Relaxed structures: Pnma SrCO3(100) on Cmc21 Ge2ON2(100)

2 cells of SrCO3(100) on 3 of Ge2ON2(100), with [010] along [001]; the film is strained by +2.5% and +0.0% in the plane and −1.5% along its normal. The learned potential PET-MAD placed the film on the substrate, for up to three pairs of terminations. DFT then relaxed up to 6 Å on each side of the interface, with the rest of the substrate held and the rest of the film rigid, and the same atoms of each slab alone.

The interface (28 C, 48 Ge, 48 N, 108 O and 28 Sr atoms), relaxed in r2SCAN+rVV10:
260
Lattice="5.1091 0 0 0 17.2404 0 0 0 53.76" pbc="T T F"
O 0.435 4.367 7.36
O 0.435 10.114 7.36
O 0.435 15.86 7.36
Ge 0.078 4.793 8.9
Ge 0.078 10.54 8.9
Ge 0.078 16.287 8.9
N 0.788 0.758 9.444
N 3.388 5.006 9.447
N 0.788 6.505 9.444
N 3.388 10.753 9.447
N 0.788 12.252 9.444
N 3.388 16.499 9.447
Ge 2.536 0.788 9.505
Ge 2.536 6.535 9.505
Ge 2.536 12.281 9.505
N 3.384 2.188 10.155
N 3.384 7.934 10.155
N 3.384 13.681 10.155
N 0.767 3.687 10.291
N 0.767 9.433 10.291
N 0.767 15.18 10.291
Ge 0.056 2.041 10.533
Ge 2.555 3.785 10.53
Ge 0.056 7.788 10.533
Ge 2.555 9.532 10.53
Ge 0.056 13.535 10.533
Ge 2.555 15.279 10.53
O 0.404 1.449 12.152
O 3.014 4.269 12.156
O 0.404 7.195 12.152
O 3.014 10.016 12.156
O 0.404 12.942 12.152
O 3.014 15.763 12.156
Ge 0.016 1.979 13.781
Ge 2.571 3.767 13.781
Ge 0.016 7.726 13.781
Ge 2.571 9.514 13.781
Ge 0.016 13.473 13.781
Ge 2.571 15.261 13.781
N 3.332 2.127 14.069
N 0.777 3.62 14.069
N 3.332 7.874 14.069
N 0.777 9.367 14.069
N 3.332 13.62 14.069
N 0.777 15.114 14.069
N 0.777 0.747 14.902
N 3.332 5 14.902
N 0.777 6.493 14.902
N 3.332 10.747 14.902
N 0.777 12.24 14.902
N 3.332 16.494 14.902
Ge 2.571 0.894 15.19
Ge 0.016 4.853 15.19
Ge 2.571 6.641 15.19
Ge 0.016 10.6 15.19
Ge 2.571 12.387 15.19
Ge 0.016 16.346 15.19
O 3.016 1.419 16.811
O 0.462 4.328 16.811
O 3.016 7.166 16.811
O 0.462 10.075 16.811
O 3.016 12.912 16.811
O 0.462 15.822 16.811
Ge 2.571 0.894 18.432
Ge 0.016 4.853 18.432
Ge 2.571 6.641 18.432
Ge 0.016 10.6 18.432
Ge 2.571 12.387 18.432
Ge 0.016 16.346 18.432
N 0.777 0.747 18.72
N 3.332 5 18.72
N 0.777 6.493 18.72
N 3.332 10.747 18.72
N 0.777 12.24 18.72
N 3.332 16.494 18.72
N 3.332 2.127 19.553
N 0.777 3.62 19.553
N 3.332 7.874 19.553
N 0.777 9.367 19.553
N 3.332 13.62 19.553
N 0.777 15.114 19.553
Ge 0.016 1.979 19.84
Ge 2.571 3.767 19.84
Ge 0.016 7.726 19.84
Ge 2.571 9.514 19.84
Ge 0.016 13.473 19.84
Ge 2.571 15.261 19.84
O 0.597 1.434 21.393
O 2.996 4.371 21.417
O 0.402 7.251 21.494
O 2.997 9.943 21.511
O 0.427 12.986 21.482
O 2.994 15.736 21.489
Ge 0.054 1.85 23.001
N 3.361 1.978 23.037
Ge 2.66 3.634 22.971
Ge 0.02 7.786 23.13
Ge 0.032 13.477 23.132
Ge 2.609 15.264 23.149
Ge 2.611 9.514 23.183
N 0.878 3.49 23.333
N 0.827 9.359 23.532
N 3.366 13.634 23.506
N 0.825 15.087 23.506
N 3.37 7.877 23.566
Ge 0.035 4.918 23.887
N 3.409 4.94 24
N 0.866 0.707 24.116
N 0.844 6.456 24.108
N 0.823 12.253 24.224
N 3.36 10.767 24.286
N 3.377 16.52 24.25
Ge 2.66 0.981 24.483
Ge 0.039 10.665 24.539
Ge 0.052 16.389 24.527
Ge 2.634 6.543 24.646
Ge 2.599 12.434 24.71
O 3.066 1.919 25.813
O 2.701 6.353 26.302
O 0.484 10.411 26.283
O 0.502 16.098 26.253
O 2.813 12.725 26.384
C 0.707 9.14 26.824
O 4.829 8.384 26.911
C 1.168 17.099 27.004
O 0.586 0.921 27.227
O 1.857 8.931 27.25
O 2.299 16.73 27.405
Sr 1.494 14.359 27.884
Sr 3.505 10.609 27.958
Sr 3.509 1.795 28.093
Sr 1.099 6.279 28.059
O 4.736 4.107 28.801
O 2.5 4.134 28.907
C 3.628 4.762 28.92
O 4.996 12.62 28.875
O 3.914 14.575 28.867
O 3.649 6.043 29.023
C 3.91 13.306 29.01
O 2.799 12.683 29.234
O 5.081 9.667 29.841
C 1.055 0.302 30.017
O 5.036 0.932 30.049
C 1.089 9.041 29.954
O 2.198 9.696 30.025
O 1.087 16.258 30.015
O 2.152 0.985 30.064
O 1.098 7.755 30.069
Sr 1.054 3.252 30.895
Sr 3.643 16.183 30.937
Sr 3.641 7.609 30.964
Sr 1.132 11.883 31.007
O 3.625 3.376 31.817
C 3.624 4.666 31.869
O 2.51 5.31 31.869
O 4.743 5.307 31.864
O 3.676 11.983 31.924
C 3.666 13.272 31.919
O 2.55 13.911 31.924
O 4.778 13.918 31.851
C 1.085 0.43 32.931
O 2.209 8.416 32.934
O 5.069 8.418 32.934
C 1.085 9.05 32.931
O 2.209 17.037 32.934
O 5.069 17.038 32.934
O 1.087 1.71 32.988
O 1.087 10.33 32.988
Sr 1.085 6.136 33.842
Sr 1.085 14.756 33.842
Sr 3.639 1.824 33.898
Sr 3.639 10.445 33.898
O 2.515 4.108 34.804
O 4.765 4.108 34.804
C 3.639 4.74 34.808
O 3.639 6.021 34.753
O 2.515 12.728 34.804
O 4.765 12.728 34.804
C 3.639 13.36 34.808
O 3.639 14.641 34.753
C 1.083 0.328 35.846
C 1.083 8.948 35.846
O 2.209 0.961 35.852
O 5.068 0.962 35.853
O 1.084 7.669 35.896
O 2.209 9.581 35.852
O 5.068 9.582 35.853
O 1.084 16.289 35.896
Sr 1.085 3.241 36.754
Sr 3.639 7.552 36.812
Sr 1.085 11.862 36.754
Sr 3.639 16.172 36.812
O 3.639 3.356 37.671
C 3.639 4.637 37.722
O 2.514 5.27 37.716
O 4.764 5.269 37.717
O 3.639 11.977 37.671
C 3.639 13.257 37.722
O 2.514 13.89 37.716
O 4.764 13.889 37.717
C 1.085 0.43 38.758
O 1.087 1.71 38.815
O 2.209 8.416 38.761
O 5.069 8.418 38.762
C 1.085 9.05 38.758
O 1.087 10.33 38.815
O 2.209 17.037 38.761
O 5.069 17.038 38.762
Sr 3.639 1.824 39.726
Sr 1.085 6.136 39.669
Sr 3.639 10.445 39.726
Sr 1.085 14.756 39.669
O 2.515 4.108 40.631
O 4.765 4.108 40.632
C 3.639 4.74 40.636
O 3.639 6.021 40.581
O 2.515 12.728 40.631
O 4.765 12.728 40.632
C 3.639 13.36 40.636
O 3.639 14.641 40.581
C 1.084 0.322 41.713
O 2.199 0.968 41.72
O 5.078 0.969 41.724
C 1.084 8.943 41.713
O 2.199 9.588 41.72
O 5.078 9.589 41.724
O 1.083 7.657 41.757
O 1.083 16.277 41.757
Sr 1.085 3.246 42.567
Sr 1.085 11.866 42.567
Sr 3.641 7.54 42.692
Sr 3.641 16.16 42.692
O 3.642 3.354 43.411
O 3.642 11.974 43.411
C 3.641 4.645 43.494
O 2.526 5.281 43.5
O 4.755 5.282 43.493
C 3.641 13.265 43.494
O 2.526 13.901 43.5
O 4.755 13.903 43.493
O 1.087 1.678 44.646
O 1.087 10.298 44.646
C 1.086 0.385 44.681
O 2.2 8.37 44.727
O 5.079 8.372 44.733
C 1.086 9.006 44.681
O 2.2 16.99 44.727
O 5.079 16.993 44.733
Sr 3.639 1.911 45.382
Sr 3.639 10.532 45.382
Sr 1.087 5.931 45.573
Sr 1.087 14.551 45.573
O 2.533 3.984 46.326
O 4.755 3.98 46.305
O 2.533 12.604 46.326
O 4.755 12.601 46.305
C 3.646 4.637 46.368
O 3.648 5.922 46.377
C 3.646 13.258 46.368
O 3.648 14.542 46.377

The strained slab of Pnma SrCO3(100) alone (28 C, 84 O and 28 Sr atoms), relaxed in r2SCAN+rVV10:
140
Lattice="5.1091 0 0 0 17.2404 0 0 0 33.6" pbc="T T F"
C 1.086 0.328 7.227
O 1.087 1.613 7.211
C 1.086 8.948 7.227
O 1.087 10.234 7.211
O 2.198 8.291 7.282
O 5.082 8.292 7.275
O 2.198 16.911 7.283
O 5.082 16.913 7.274
Sr 3.64 1.613 8.023
Sr 3.64 10.234 8.023
Sr 1.083 6.224 8.196
Sr 1.083 14.844 8.196
O 2.52 4.056 8.858
O 4.755 4.055 8.859
C 3.638 4.69 8.906
O 3.638 5.986 8.943
O 2.52 12.676 8.859
O 4.754 12.675 8.859
C 3.637 13.311 8.906
O 3.638 14.606 8.943
C 1.083 0.326 10.097
O 2.199 0.964 10.094
O 5.076 0.963 10.092
C 1.083 8.947 10.097
O 2.199 9.584 10.093
O 5.077 9.584 10.092
O 1.083 7.655 10.181
O 1.083 16.275 10.181
Sr 1.083 3.227 10.886
Sr 1.083 11.847 10.887
Sr 3.637 7.551 11.017
Sr 3.637 16.171 11.017
O 3.637 3.34 11.829
O 3.637 11.96 11.829
C 3.637 4.627 11.876
O 2.52 5.272 11.87
O 4.753 5.272 11.87
C 3.637 13.247 11.876
O 2.52 13.893 11.87
O 4.753 13.893 11.87
C 1.082 0.426 12.947
C 1.082 9.046 12.947
O 1.084 1.706 13.004
O 2.206 8.412 12.95
O 5.066 8.414 12.951
O 1.084 10.326 13.004
O 2.206 17.032 12.95
O 5.066 17.034 12.951
Sr 3.636 1.82 13.915
Sr 1.082 6.132 13.858
Sr 3.636 10.441 13.915
Sr 1.082 14.752 13.858
O 2.512 4.104 14.82
O 4.762 4.104 14.821
C 3.636 4.736 14.825
O 3.636 6.017 14.77
O 2.512 12.724 14.82
O 4.762 12.724 14.821
C 3.636 13.356 14.825
O 3.636 14.637 14.77
C 1.08 0.324 15.862
O 2.206 0.957 15.869
O 5.065 0.958 15.869
O 1.081 7.665 15.912
C 1.08 8.944 15.862
O 2.206 9.577 15.869
O 5.065 9.578 15.869
O 1.081 16.285 15.912
Sr 1.082 3.237 16.771
Sr 3.636 7.548 16.828
Sr 1.082 11.858 16.771
Sr 3.636 16.169 16.828
O 3.636 3.352 17.688
C 3.636 4.633 17.739
O 2.511 5.266 17.733
O 4.761 5.265 17.733
O 3.636 11.973 17.688
C 3.636 13.253 17.739
O 2.511 13.886 17.733
O 4.761 13.885 17.733
C 1.082 0.426 18.775
O 1.084 1.706 18.832
O 2.206 8.412 18.778
O 5.066 8.414 18.778
C 1.082 9.046 18.775
O 1.084 10.326 18.832
O 2.206 17.032 18.778
O 5.066 17.034 18.778
Sr 3.636 1.82 19.743
Sr 1.082 6.132 19.686
Sr 3.636 10.441 19.743
Sr 1.082 14.752 19.686
O 2.512 4.104 20.648
O 4.762 4.104 20.649
O 3.636 6.017 20.597
O 2.512 12.724 20.648
O 4.762 12.724 20.649
O 3.636 14.637 20.597
C 3.636 4.736 20.653
C 3.636 13.356 20.653
C 1.081 0.318 21.73
O 2.196 0.964 21.737
O 5.075 0.965 21.741
C 1.081 8.938 21.73
O 2.196 9.584 21.737
O 5.075 9.585 21.741
O 1.08 7.653 21.773
O 1.08 16.273 21.773
Sr 1.082 3.242 22.584
Sr 1.082 11.862 22.584
Sr 3.638 7.536 22.709
Sr 3.638 16.156 22.709
O 3.639 3.35 23.428
O 3.639 11.97 23.428
C 3.638 4.641 23.511
O 2.523 5.277 23.517
O 4.752 5.279 23.51
C 3.638 13.261 23.511
O 2.523 13.897 23.517
O 4.752 13.899 23.51
C 1.083 0.381 24.698
O 1.084 1.674 24.663
O 2.197 8.366 24.744
O 5.076 8.368 24.75
C 1.083 9.002 24.698
O 1.084 10.294 24.663
O 2.197 16.986 24.744
O 5.076 16.989 24.75
Sr 3.635 1.907 25.398
Sr 3.635 10.528 25.398
Sr 1.084 5.927 25.59
Sr 1.084 14.547 25.59
O 2.53 3.98 26.343
O 4.752 3.976 26.322
O 2.53 12.6 26.343
O 4.752 12.597 26.322
C 3.643 4.633 26.385
O 3.645 5.918 26.393
C 3.643 13.254 26.385
O 3.645 14.538 26.393
